Relaxed structures: Ibam Ti6Ge5(010) on P63mc AlN(10-10)

2 cells of Ti6Ge5(010) on 5 of AlN(10-10), with [001] along [0001]; the film is strained by −2.1% and −4.4% in the plane and +1.5% along its normal. The learned potential PET-MAD placed the film on the substrate, for up to three pairs of terminations. DFT then relaxed up to 6 Å on each side of the interface, with the rest of the substrate held and the rest of the film rigid, and the same atoms of each slab alone.

The interface (70 Al, 40 Ge, 70 N and 48 Ti atoms), relaxed in r2SCAN+rVV10:
228
Lattice="0 4.9718 0 -15.5079 0 0 0 0 48" pbc="T T F"
N -12.408 3.088 6.681
N -9.306 3.088 6.681
N -6.205 3.088 6.681
N -3.103 3.088 6.681
N -0.002 3.088 6.681
Al -12.409 4.838 6.877
Al -9.308 4.838 6.877
Al -6.206 4.838 6.877
Al -3.104 4.838 6.877
Al -0.003 4.838 6.877
Al -13.958 2.504 7.447
Al -10.856 2.504 7.447
Al -7.755 2.504 7.447
Al -4.653 2.504 7.447
Al -1.552 2.504 7.447
N -13.96 0.605 7.51
N -10.858 0.605 7.51
N -7.757 0.605 7.51
N -4.655 0.605 7.51
N -1.553 0.605 7.51
N -13.958 3.065 9.32
N -10.857 3.065 9.32
N -7.755 3.065 9.32
N -4.654 3.065 9.32
N -1.552 3.065 9.32
Al -13.958 4.949 9.356
Al -10.857 4.949 9.356
Al -7.755 4.949 9.356
Al -4.654 4.949 9.356
Al -1.552 4.949 9.356
N -12.408 0.586 10.207
N -9.306 0.586 10.207
N -6.205 0.586 10.207
N -3.103 0.586 10.207
N -0.002 0.586 10.207
Al -12.407 2.49 10.203
Al -9.306 2.49 10.203
Al -6.204 2.49 10.203
Al -3.103 2.49 10.203
Al -0.001 2.49 10.203
N -12.406 3.066 12.001
N -9.305 3.066 12.001
N -6.203 3.066 12.001
N -3.102 3.066 12.001
N 0 3.066 12.001
Al -12.406 4.963 12.001
Al -9.305 4.963 12.001
Al -6.203 4.963 12.001
Al -3.102 4.963 12.001
Al 0 4.963 12.001
N -13.957 0.58 12.896
N -10.855 0.58 12.896
N -7.754 0.58 12.896
N -4.652 0.58 12.896
N -1.551 0.58 12.896
Al -13.957 2.478 12.896
Al -10.855 2.478 12.896
Al -7.754 2.478 12.896
Al -4.652 2.478 12.896
Al -1.551 2.478 12.896
N -13.957 3.066 14.687
N -10.855 3.066 14.687
N -7.754 3.066 14.687
N -4.652 3.066 14.687
N -1.551 3.066 14.687
Al -13.957 4.963 14.687
Al -10.855 4.963 14.687
Al -7.754 4.963 14.687
Al -4.652 4.963 14.687
Al -1.551 4.963 14.687
N -12.406 0.58 15.583
N -9.305 0.58 15.583
N -6.203 0.58 15.583
N -3.102 0.58 15.583
N 0 0.58 15.583
Al -12.406 2.478 15.583
Al -9.305 2.478 15.583
Al -6.203 2.478 15.583
Al -3.102 2.478 15.583
Al 0 2.478 15.583
N -12.406 3.066 17.373
N -9.305 3.066 17.373
N -6.203 3.066 17.373
N -3.102 3.066 17.373
N 0 3.066 17.373
Al -12.406 4.963 17.373
Al -9.305 4.963 17.373
Al -6.203 4.963 17.373
Al -3.102 4.963 17.373
Al 0 4.963 17.373
N -13.957 0.58 18.269
N -10.855 0.58 18.269
N -7.754 0.58 18.269
N -4.652 0.58 18.269
N -1.551 0.58 18.269
Al -13.957 2.478 18.269
Al -10.855 2.478 18.269
Al -7.754 2.478 18.269
Al -4.652 2.478 18.269
Al -1.551 2.478 18.269
N -10.849 3.058 20.05
N -1.531 3.075 20.048
Al -7.75 0.004 20.066
Al -4.658 0.013 20.07
N -13.98 3.05 20.059
N -7.74 3.077 20.065
N -4.666 3.084 20.068
Al -13.968 4.95 20.074
Al -10.854 4.955 20.058
Al -1.55 4.971 20.067
N -9.31 0.578 20.936
Al -12.409 2.442 20.891
Al -9.288 2.468 20.942
Al -3.09 2.499 20.901
N -12.412 0.552 20.959
N -6.199 0.607 20.97
N -3.099 0.612 20.954
N -0.011 0.562 21.007
Al -6.215 2.503 20.995
Al -0.011 2.462 20.971
N -3.047 3.151 22.64
N -12.435 3.017 22.655
N -9.286 3.082 22.721
Al -9.264 4.963 22.75
Al -6.256 0.07 22.793
Al -3.107 0.057 22.764
N 0 3.03 22.811
Al -12.393 4.905 22.769
Al -0.027 4.937 22.826
N -6.221 3.143 22.853
Al -10.869 2.49 23.464
Al -4.578 2.571 23.523
N -10.821 0.624 23.602
N -7.786 0.597 23.614
N -4.658 0.708 23.602
Al -13.923 2.283 23.562
N -13.954 0.395 23.68
N -1.585 0.649 23.72
Al -7.814 2.417 23.74
Al -1.585 2.55 23.668
Ti -10.371 0.851 25.591
Ge -5.061 1.016 25.624
Ti -2.047 0.752 25.69
Ge -3.337 3.272 25.703
Ti -6.11 3.538 25.75
Ti -14.061 4.131 25.654
Ge -11.115 3.377 25.792
Ge -13.066 1.626 25.892
Ti -7.144 1.085 27.163
Ti -9.022 3.517 27.311
Ti -1.277 3.489 27.283
Ti -15.011 1.103 27.422
Ti -4.206 4.692 27.728
Ti -12.04 4.868 27.741
Ti -4.236 2.231 27.899
Ti -11.946 2.368 28.049
Ge -9.623 1.018 28.142
Ge -6.556 3.55 28.246
Ge -1.949 1 28.29
Ge -14.338 3.609 28.257
Ge -5.758 1.009 29.605
Ge -2.737 3.534 29.633
Ge -10.478 3.65 29.648
Ge -13.505 1.052 29.667
Ti -8.143 2.308 29.946
Ti -0.368 2.306 29.972
Ti -8.108 4.786 29.984
Ti -0.371 4.794 30.022
Ti -3.359 1.044 30.799
Ti -11.114 1.103 30.819
Ti -5.146 3.514 30.764
Ti -12.9 3.559 30.777
Ti -13.999 1.059 32.13
Ge -8.891 1.057 32.099
Ti -6.245 1.059 32.13
Ge -1.137 1.057 32.099
Ge -15.114 3.55 32.099
Ti -10.003 3.543 32.127
Ge -7.36 3.55 32.099
Ti -2.249 3.543 32.127
Ge -12.001 2.304 33.233
Ge -4.247 2.304 33.233
Ge -12.001 4.79 33.223
Ge -4.247 4.79 33.223
Ti -10.004 1.059 34.331
Ti -2.25 1.059 34.331
Ti -13.998 3.544 34.329
Ti -6.244 3.544 34.329
Ge -15.117 1.063 34.358
Ge -7.363 1.063 34.358
Ge -8.89 3.543 34.357
Ge -1.137 3.543 34.357
Ti -12.865 1.039 35.643
Ti -5.111 1.039 35.643
Ti -11.14 3.567 35.647
Ti -3.386 3.567 35.647
Ti -8.127 2.303 36.469
Ti -0.373 2.303 36.469
Ti -8.126 4.789 36.472
Ti -0.372 4.789 36.472
Ge -10.487 1.07 36.805
Ge -2.733 1.07 36.805
Ge -13.52 3.539 36.804
Ge -5.766 3.539 36.804
Ge -14.314 1.06 38.175
Ge -6.56 1.06 38.175
Ge -9.694 3.546 38.176
Ge -1.94 3.546 38.176
Ti -12.005 2.303 38.585
Ti -4.251 2.303 38.585
Ti -12.003 4.79 38.573
Ti -4.249 4.79 38.573
Ti -9.036 1.06 39.106
Ti -1.282 1.06 39.106
Ti -14.966 3.545 39.105
Ti -7.212 3.545 39.105
Ti -13.746 1.067 40.747
Ge -11.036 1.054 40.718
Ti -5.992 1.067 40.747
Ge -3.283 1.054 40.718
Ti -10.265 3.542 40.749
Ti -2.511 3.542 40.749
Ge -12.968 3.558 40.72
Ge -5.214 3.558 40.72
Ge -8.126 2.307 41.408
Ge -0.372 2.307 41.408
Ge -8.131 4.79 41.403
Ge -0.377 4.79 41.403

The strained slab of Ibam Ti6Ge5(010) alone (40 Ge and 48 Ti atoms), relaxed in r2SCAN+rVV10:
88
Lattice="0 4.9718 0 -15.5079 0 0 0 0 28.8" pbc="T T F"
Ge -12.906 1.052 6.486
Ge -5.152 1.052 6.486
Ge -11.121 3.54 6.487
Ge -3.367 3.54 6.487
Ti -10.136 1.054 6.642
Ti -2.382 1.054 6.642
Ti -13.894 3.538 6.643
Ti -6.14 3.538 6.643
Ti -14.93 1.053 8.132
Ti -7.176 1.053 8.132
Ti -9.095 3.539 8.131
Ti -1.341 3.539 8.131
Ti -12.013 2.296 8.68
Ti -4.259 2.296 8.68
Ti -12.014 4.782 8.681
Ti -4.26 4.782 8.681
Ge -9.665 1.054 9.114
Ge -1.911 1.054 9.114
Ge -14.361 3.538 9.115
Ge -6.608 3.538 9.115
Ge -13.516 1.053 10.481
Ge -5.762 1.053 10.481
Ge -10.511 3.539 10.48
Ge -2.757 3.539 10.48
Ti -8.136 2.296 10.838
Ti -0.383 2.296 10.838
Ti -8.136 4.782 10.837
Ti -0.382 4.782 10.837
Ti -11.125 1.054 11.642
Ti -3.371 1.054 11.642
Ti -12.902 3.538 11.643
Ti -5.148 3.538 11.643
Ge -8.902 1.051 12.947
Ge -1.148 1.051 12.947
Ge -15.125 3.543 12.947
Ge -7.371 3.543 12.947
Ti -14.011 1.052 12.977
Ti -6.256 1.052 12.977
Ti -10.014 3.537 12.975
Ti -2.26 3.537 12.975
Ge -12.012 2.298 14.08
Ge -4.259 2.298 14.08
Ge -12.012 4.784 14.07
Ge -4.258 4.784 14.07
Ge -15.128 1.056 15.205
Ti -10.015 1.052 15.178
Ge -7.374 1.056 15.205
Ti -2.261 1.052 15.178
Ti -14.009 3.538 15.176
Ge -8.902 3.537 15.204
Ti -6.256 3.538 15.176
Ge -1.148 3.537 15.204
Ti -12.876 1.033 16.49
Ti -5.122 1.033 16.49
Ti -11.151 3.561 16.494
Ti -3.397 3.561 16.494
Ti -8.138 2.297 17.316
Ti -0.384 2.297 17.316
Ti -8.137 4.782 17.319
Ti -0.383 4.782 17.319
Ge -10.498 1.063 17.653
Ge -2.744 1.063 17.653
Ge -13.531 3.533 17.651
Ge -5.777 3.533 17.651
Ge -14.325 1.054 19.022
Ge -6.571 1.054 19.022
Ge -9.705 3.539 19.024
Ge -1.951 3.539 19.024
Ti -12.016 2.296 19.432
Ti -4.262 2.296 19.432
Ti -12.014 4.783 19.42
Ti -4.26 4.783 19.42
Ti -9.047 1.054 19.954
Ti -1.293 1.054 19.954
Ti -14.977 3.538 19.953
Ti -7.223 3.538 19.953
Ge -11.048 1.048 21.565
Ge -3.294 1.048 21.565
Ti -13.757 1.061 21.594
Ti -6.003 1.061 21.594
Ti -10.276 3.536 21.596
Ti -2.522 3.536 21.596
Ge -12.979 3.552 21.567
Ge -5.226 3.552 21.567
Ge -8.142 4.784 22.25
Ge -0.388 4.784 22.25
Ge -8.137 2.301 22.255
Ge -0.383 2.301 22.255

The interface (70 Al, 40 Ge, 70 N and 48 Ti atoms), relaxed in r2SCAN+rVV10:
228
Lattice="0 4.9718 0 -15.5079 0 0 0 0 48" pbc="T T F"
N -12.408 3.088 6.719
N -9.306 3.088 6.719
N -6.205 3.088 6.719
N -3.103 3.088 6.719
N -0.002 3.088 6.719
Al -12.409 4.838 6.915
Al -9.308 4.838 6.915
Al -6.206 4.838 6.915
Al -3.104 4.838 6.915
Al -0.003 4.838 6.915
N -13.96 0.605 7.548
N -10.858 0.605 7.548
N -7.757 0.605 7.548
N -4.655 0.605 7.548
N -1.553 0.605 7.548
Al -13.958 2.504 7.485
Al -10.856 2.504 7.485
Al -7.755 2.504 7.485
Al -4.653 2.504 7.485
Al -1.552 2.504 7.485
N -13.958 3.065 9.358
N -10.857 3.065 9.358
N -7.755 3.065 9.358
N -4.654 3.065 9.358
N -1.552 3.065 9.358
Al -13.958 4.949 9.394
Al -10.857 4.949 9.394
Al -7.755 4.949 9.394
Al -4.654 4.949 9.394
Al -1.552 4.949 9.394
N -12.408 0.586 10.245
N -9.306 0.586 10.245
N -6.205 0.586 10.245
N -3.103 0.586 10.245
N -0.002 0.586 10.245
Al -12.407 2.49 10.241
Al -9.306 2.49 10.241
Al -6.204 2.49 10.241
Al -3.103 2.49 10.241
Al -0.001 2.49 10.241
N -12.406 3.066 12.039
N -9.305 3.066 12.039
N -6.203 3.066 12.039
N -3.102 3.066 12.039
N 0 3.066 12.039
Al -12.406 4.963 12.039
Al -9.305 4.963 12.039
Al -6.203 4.963 12.039
Al -3.102 4.963 12.039
Al 0 4.963 12.039
N -13.957 0.58 12.934
N -10.855 0.58 12.934
N -7.754 0.58 12.934
N -4.652 0.58 12.934
N -1.551 0.58 12.934
Al -13.957 2.478 12.934
Al -10.855 2.478 12.934
Al -7.754 2.478 12.934
Al -4.652 2.478 12.934
Al -1.551 2.478 12.934
N -13.957 3.066 14.725
N -10.855 3.066 14.725
N -7.754 3.066 14.725
N -4.652 3.066 14.725
N -1.551 3.066 14.725
Al -13.957 4.963 14.725
Al -10.855 4.963 14.725
Al -7.754 4.963 14.725
Al -4.652 4.963 14.725
Al -1.551 4.963 14.725
N -12.406 0.58 15.62
N -9.305 0.58 15.62
N -6.203 0.58 15.62
N -3.102 0.58 15.62
N 0 0.58 15.62
Al -12.406 2.478 15.62
Al -9.305 2.478 15.62
Al -6.203 2.478 15.62
Al -3.102 2.478 15.62
Al 0 2.478 15.62
N -12.406 3.066 17.411
N -9.305 3.066 17.411
N -6.203 3.066 17.411
N -3.102 3.066 17.411
N 0 3.066 17.411
Al -12.406 4.963 17.411
Al -9.305 4.963 17.411
Al -6.203 4.963 17.411
Al -3.102 4.963 17.411
Al 0 4.963 17.411
N -13.957 0.58 18.306
N -10.855 0.58 18.306
N -7.754 0.58 18.306
N -4.652 0.58 18.306
N -1.551 0.58 18.306
Al -13.957 2.478 18.306
Al -10.855 2.478 18.306
Al -7.754 2.478 18.306
Al -4.652 2.478 18.306
Al -1.551 2.478 18.306
Al -13.956 0.002 20.117
Al -4.67 0.005 20.11
Al -1.561 0.008 20.105
N -10.852 3.048 20.098
N -13.958 3.069 20.102
N -7.74 3.054 20.086
N -4.673 3.08 20.086
N -1.55 3.081 20.096
Al -10.846 4.947 20.098
Al -7.734 4.95 20.108
Al -9.285 2.435 20.948
N -9.29 0.545 20.993
N -12.38 0.566 20.998
N -3.117 0.616 20.987
N -0.02 0.595 21.001
Al -12.411 2.459 20.986
Al -6.205 2.471 21.005
Al -3.12 2.506 20.952
Al 0.001 2.488 20.992
N -6.205 0.572 21.053
N -9.261 2.997 22.725
N -3.134 3.155 22.714
Al -15.487 0.031 22.825
Al -3.167 0.066 22.795
N -12.41 3.064 22.788
N -6.226 3.066 22.795
N -0.003 3.11 22.805
Al -9.252 4.882 22.783
Al -12.419 4.952 22.825
Al -6.194 4.966 22.912
Al -10.836 2.432 23.541
N -13.94 0.63 23.57
Al -4.65 2.546 23.632
Al -1.589 2.52 23.566
N -10.803 0.55 23.654
N -1.593 0.634 23.655
Al -7.75 2.348 23.68
Al -13.972 2.438 23.664
N -7.781 0.448 23.782
N -4.644 0.702 23.759
Ge -2.028 0.332 25.58
Ge -10.361 0.471 25.599
Ge -2.436 2.836 25.831
Ge -10.099 2.999 25.822
Ti -7.942 4.476 25.895
Ti -4.469 1.294 26.057
Ge -5.288 3.773 26.105
Ge -7.162 2.013 26.207
Ge -13.114 4.26 26.347
Ge -14.927 1.447 26.367
Ti -12.369 1.843 26.397
Ti -0.118 3.85 26.378
Ti -1.425 1.581 27.948
Ti -9.195 1.666 27.857
Ti -3.329 4.111 27.863
Ti -11.117 4.192 27.926
Ti -6.257 0.403 28.167
Ti -6.235 2.894 28.436
Ti -14.009 0.385 28.53
Ti -14.014 2.873 28.484
Ge -8.554 4.176 28.722
Ge -3.953 1.597 28.761
Ge -11.687 1.677 28.874
Ge -0.826 4.09 28.864
Ge -7.735 1.596 30.163
Ge -0.031 1.634 30.235
Ge -12.469 4.127 30.23
Ge -4.764 4.18 30.169
Ti -10.104 0.408 30.533
Ti -2.393 0.39 30.539
Ti -10.075 2.899 30.523
Ti -2.423 2.87 30.532
Ti -13.144 1.663 31.368
Ti -5.39 1.663 31.368
Ti -14.865 4.105 31.37
Ti -7.111 4.105 31.37
Ge -10.896 1.638 32.658
Ti -8.25 1.64 32.688
Ge -3.142 1.638 32.658
Ti -0.496 1.64 32.688
Ti -12.008 4.124 32.686
Ge -9.365 4.13 32.658
Ti -4.253 4.124 32.686
Ge -1.611 4.13 32.658
Ge -14.006 0.399 33.781
Ge -6.252 0.399 33.781
Ge -14.006 2.885 33.791
Ge -6.252 2.885 33.791
Ti -12.009 1.64 34.889
Ge -9.368 1.644 34.917
Ti -4.255 1.64 34.889
Ge -1.614 1.644 34.917
Ge -10.895 4.125 34.916
Ti -8.249 4.125 34.887
Ge -3.141 4.125 34.916
Ti -0.495 4.125 34.887
Ti -14.869 1.62 36.201
Ti -7.115 1.62 36.201
Ti -13.145 4.148 36.206
Ti -5.391 4.148 36.206
Ti -10.132 0.398 37.015
Ti -2.378 0.398 37.015
Ti -10.131 2.884 37.015
Ti -2.377 2.884 37.015
Ge -12.49 1.651 37.372
Ge -4.736 1.651 37.372
Ge -7.774 4.122 37.37
Ge -0.02 4.122 37.37
Ge -8.585 1.64 38.726
Ge -0.831 1.64 38.726
Ge -11.68 4.128 38.727
Ge -3.926 4.128 38.727
Ti -14.009 0.398 39.139
Ti -6.255 0.398 39.139
Ti -14.01 2.884 39.145
Ti -6.256 2.884 39.145
Ti -11.051 1.641 39.709
Ti -3.297 1.641 39.709
Ti -9.21 4.125 39.707
Ti -1.456 4.125 39.707
Ti -8.114 1.643 41.206
Ti -0.36 1.643 41.206
Ti -12.157 4.13 41.207
Ti -4.403 4.13 41.207
Ge -13.077 1.642 41.316
Ge -5.323 1.642 41.316
Ge -14.942 4.132 41.321
Ge -7.188 4.132 41.321

The strained slab of Ibam Ti6Ge5(010) alone (40 Ge and 48 Ti atoms), relaxed in r2SCAN+rVV10:
88
Lattice="0 4.9718 0 -15.5079 0 0 0 0 28.8" pbc="T T F"
Ge -10.129 0.313 6.565
Ge -2.374 0.315 6.565
Ge -10.13 2.799 6.572
Ge -2.375 2.8 6.572
Ge -14.959 1.561 7.143
Ge -7.205 1.559 7.143
Ge -13.054 4.038 7.143
Ge -5.301 4.039 7.143
Ti -12.261 1.554 7.195
Ti -4.506 1.555 7.195
Ti -7.998 4.044 7.195
Ti -0.243 4.045 7.195
Ti -9.199 1.555 8.864
Ti -1.445 1.556 8.864
Ti -11.059 4.043 8.863
Ti -3.305 4.044 8.863
Ti -14.006 0.314 9.303
Ti -6.252 0.314 9.304
Ti -14.006 2.799 9.313
Ti -6.252 2.799 9.312
Ge -11.699 1.557 9.767
Ge -3.945 1.558 9.767
Ge -8.559 4.041 9.767
Ge -0.805 4.042 9.767
Ge -15.502 1.548 11.13
Ge -7.749 1.548 11.13
Ge -12.509 4.051 11.129
Ge -4.755 4.051 11.129
Ti -10.129 0.314 11.468
Ti -2.375 0.314 11.468
Ti -10.129 2.799 11.468
Ti -2.375 2.799 11.468
Ti -13.144 1.579 12.301
Ti -5.39 1.579 12.301
Ti -14.866 4.021 12.303
Ti -7.112 4.021 12.303
Ge -10.896 1.554 13.591
Ti -8.251 1.556 13.621
Ge -3.142 1.554 13.591
Ti -0.497 1.556 13.621
Ti -12.008 4.04 13.619
Ge -9.365 4.046 13.591
Ti -4.254 4.04 13.619
Ge -1.611 4.046 13.591
Ge -14.006 0.315 14.714
Ge -6.252 0.315 14.714
Ge -14.007 2.801 14.724
Ge -6.253 2.801 14.724
Ti -12.009 1.556 15.822
Ge -9.368 1.56 15.849
Ti -4.255 1.556 15.822
Ge -1.614 1.56 15.849
Ge -10.896 4.04 15.849
Ti -8.25 4.041 15.82
Ge -3.142 4.04 15.849
Ti -0.496 4.041 15.82
Ti -14.87 1.536 17.134
Ti -7.116 1.536 17.134
Ti -13.145 4.064 17.138
Ti -5.391 4.064 17.138
Ti -10.133 0.314 17.947
Ti -2.379 0.314 17.947
Ti -10.132 2.8 17.948
Ti -2.378 2.8 17.948
Ge -12.49 1.566 18.305
Ge -4.736 1.566 18.305
Ge -7.775 4.037 18.303
Ge -0.021 4.037 18.303
Ge -8.585 1.556 19.659
Ge -0.832 1.556 19.659
Ge -11.681 4.044 19.66
Ge -3.927 4.044 19.66
Ti -14.009 0.314 20.071
Ti -6.255 0.314 20.071
Ti -14.011 2.8 20.077
Ti -6.257 2.8 20.077
Ti -11.052 1.557 20.641
Ti -3.298 1.557 20.641
Ti -9.211 4.041 20.64
Ti -1.457 4.041 20.64
Ti -8.115 1.559 22.139
Ti -0.361 1.559 22.139
Ti -12.157 4.045 22.14
Ti -4.403 4.045 22.14
Ge -13.077 1.558 22.249
Ge -5.323 1.558 22.249
Ge -14.942 4.048 22.254
Ge -7.189 4.048 22.254
